Relaxed structures: I-4 ZnGa2Te4(001) on I-42m Cu2CdSiTe4(001)

2 cells of ZnGa2Te4(001) on 2 of Cu2CdSiTe4(001), with [010] along [100]; the film is strained by +2.4% and +2.4% in the plane and −2.4% along its normal. The learned potential PET-MAD placed the film on the substrate, for up to three pairs of terminations. DFT then relaxed up to 6 Å on each side of the interface, with the rest of the substrate held and the rest of the film rigid, and the same atoms of each slab alone.

The interface (8 Cd, 16 Cu, 16 Ga, 8 Si, 64 Te and 8 Zn atoms), relaxed in r2SCAN+rVV10:
120
Lattice="6.1193 0 0 0 12.2386 0 0 0 60.48" pbc="T T F"
Cu 3.054 0.032 7.633
Te 4.938 1.543 7.64
Te 1.202 4.6 7.637
Cu 3.054 6.151 7.633
Te 4.938 7.663 7.64
Te 1.202 10.719 7.637
Cd 3.054 3.055 9.177
Cd 3.054 9.174 9.177
Si 6.117 0.001 9.273
Si 6.117 6.121 9.273
Te 1.423 1.406 10.846
Te 4.691 4.713 10.841
Te 1.423 7.525 10.846
Te 4.691 10.832 10.841
Cu 3.06 0 12.195
Cu 0 3.06 12.195
Cu 3.06 6.119 12.195
Cu 0 9.179 12.195
Te 4.465 1.655 13.55
Te 1.655 4.465 13.55
Te 4.465 7.774 13.55
Te 1.655 10.584 13.55
Cd 0 0 15.142
Si 3.06 3.06 15.142
Cd 0 6.119 15.142
Si 3.06 9.179 15.142
Te 1.655 1.655 16.733
Te 4.465 4.465 16.733
Te 1.655 7.774 16.733
Te 4.465 10.584 16.733
Cu 3.06 0 18.089
Cu 0 3.06 18.089
Cu 3.06 6.119 18.089
Cu 0 9.179 18.089
Te 4.714 1.405 19.445
Te 1.405 4.714 19.445
Te 4.714 7.524 19.445
Te 1.405 10.834 19.445
Si 0 0 21.036
Cd 3.06 3.06 21.036
Si 0 6.119 21.036
Cd 3.06 9.179 21.036
Te 1.405 1.405 22.627
Te 4.714 4.714 22.627
Te 1.405 7.524 22.627
Te 4.714 10.834 22.627
Cu 3.06 0 23.983
Cu 0 3.06 23.983
Cu 3.06 6.119 23.983
Cu 0 9.179 23.983
Te 4.453 1.664 25.311
Te 1.67 10.57 25.316
Te 1.667 4.444 25.356
Te 4.456 7.788 25.353
Cd 0 12.237 26.801
Si 3.163 3.125 26.942
Si 2.954 9.097 26.943
Cd 6.116 6.112 26.956
Te 1.573 1.684 28.444
Te 4.542 10.549 28.439
Te 4.409 4.558 28.555
Te 1.699 7.673 28.555
Cu 6.104 3.157 29.892
Cu 0.013 9.081 29.894
Ga 3.056 12.235 29.914
Te 1.542 4.708 31.183
Te 4.571 7.527 31.182
Te 4.649 1.561 31.309
Te 1.465 10.675 31.315
Ga 2.923 3.171 32.751
Zn 6.114 6.117 32.767
Ga 3.19 9.062 32.753
Zn 6.111 12.235 32.908
Te 1.644 1.465 34.334
Te 4.493 4.629 34.311
Te 1.623 7.599 34.313
Te 4.471 10.763 34.338
Ga 6.117 3.054 35.663
Ga 6.117 9.173 35.663
Te 4.525 1.438 37.012
Te 1.591 4.673 37.013
Te 4.525 7.557 37.012
Te 1.591 10.792 37.013
Zn 3.057 3.053 38.548
Zn 3.057 9.173 38.548
Ga 6.114 6.113 38.559
Ga 6.114 12.233 38.559
Te 1.441 1.599 40.099
Te 4.672 4.508 40.1
Te 1.441 7.718 40.099
Te 4.672 10.627 40.1
Ga 3.058 6.114 41.435
Ga 3.058 12.233 41.435
Te 4.65 1.613 42.784
Te 1.465 4.498 42.784
Te 4.65 7.732 42.784
Te 1.465 10.617 42.784
Ga 3.054 3.054 44.331
Zn 6.117 6.113 44.319
Ga 3.054 9.173 44.331
Zn 6.117 12.232 44.319
Te 1.612 1.448 45.871
Te 4.501 4.659 45.87
Te 1.612 7.568 45.871
Te 4.501 10.778 45.87
Ga 6.117 3.054 47.207
Ga 6.117 9.173 47.207
Te 4.578 1.419 48.516
Te 4.496 7.611 48.618
Te 1.545 10.768 48.555
Te 1.579 4.619 48.669
Zn 3.223 3.057 50.108
Zn 2.934 9.135 50.143
Ga 6.117 12.231 50.114
Ga 6.071 6.159 50.193
Te 2.057 0.996 51.657
Te 4.723 4.487 51.732
Te 1.399 7.723 51.745
Te 4.067 11.233 51.664
Ga 2.127 5.147 52.847

The strained slab of I-4 ZnGa2Te4(001) alone (16 Ga, 32 Te and 8 Zn atoms), relaxed in r2SCAN+rVV10:
56
Lattice="6.1193 0 0 0 12.2386 0 0 0 35.84" pbc="T T F"
Te 1.375 4.442 7.071
Te 4.741 7.805 7.073
Te 4.781 1.776 7.243
Te 1.308 10.449 7.248
Ga 3.025 0.013 7.812
Zn 6.116 6.12 8.563
Ga 2.981 3.31 8.697
Ga 3.13 8.933 8.703
Zn 6.097 12.229 8.835
Te 1.72 1.453 10.259
Te 4.525 4.717 10.294
Te 1.592 7.512 10.294
Te 4.386 10.769 10.281
Ga 6.117 3.054 11.573
Ga 6.117 9.173 11.573
Te 4.525 1.438 12.922
Te 1.591 4.673 12.923
Te 4.525 7.557 12.922
Te 1.591 10.792 12.923
Zn 3.057 3.053 14.458
Ga 6.114 6.113 14.47
Zn 3.057 9.173 14.458
Ga 6.114 12.233 14.47
Te 1.441 1.599 16.009
Te 4.672 4.508 16.01
Te 1.441 7.718 16.009
Te 4.672 10.627 16.01
Ga 3.058 6.114 17.345
Ga 3.058 12.233 17.345
Te 4.65 1.613 18.695
Te 1.465 4.498 18.694
Te 4.65 7.732 18.695
Te 1.465 10.617 18.694
Ga 3.054 3.054 20.241
Zn 6.117 6.113 20.23
Ga 3.054 9.173 20.241
Zn 6.117 12.232 20.23
Te 1.612 1.448 21.782
Te 4.501 4.659 21.781
Te 1.612 7.568 21.782
Te 4.501 10.778 21.781
Ga 6.117 3.054 23.117
Ga 6.117 9.173 23.117
Te 4.578 1.419 24.426
Te 4.496 7.611 24.529
Te 1.545 10.768 24.465
Te 1.579 4.619 24.579
Zn 3.223 3.057 26.019
Ga 6.117 12.231 26.025
Ga 6.071 6.159 26.103
Zn 2.934 9.135 26.054
Te 2.057 0.996 27.568
Te 4.723 4.487 27.643
Te 4.067 11.233 27.574
Te 1.399 7.723 27.655
Ga 2.127 5.147 28.757
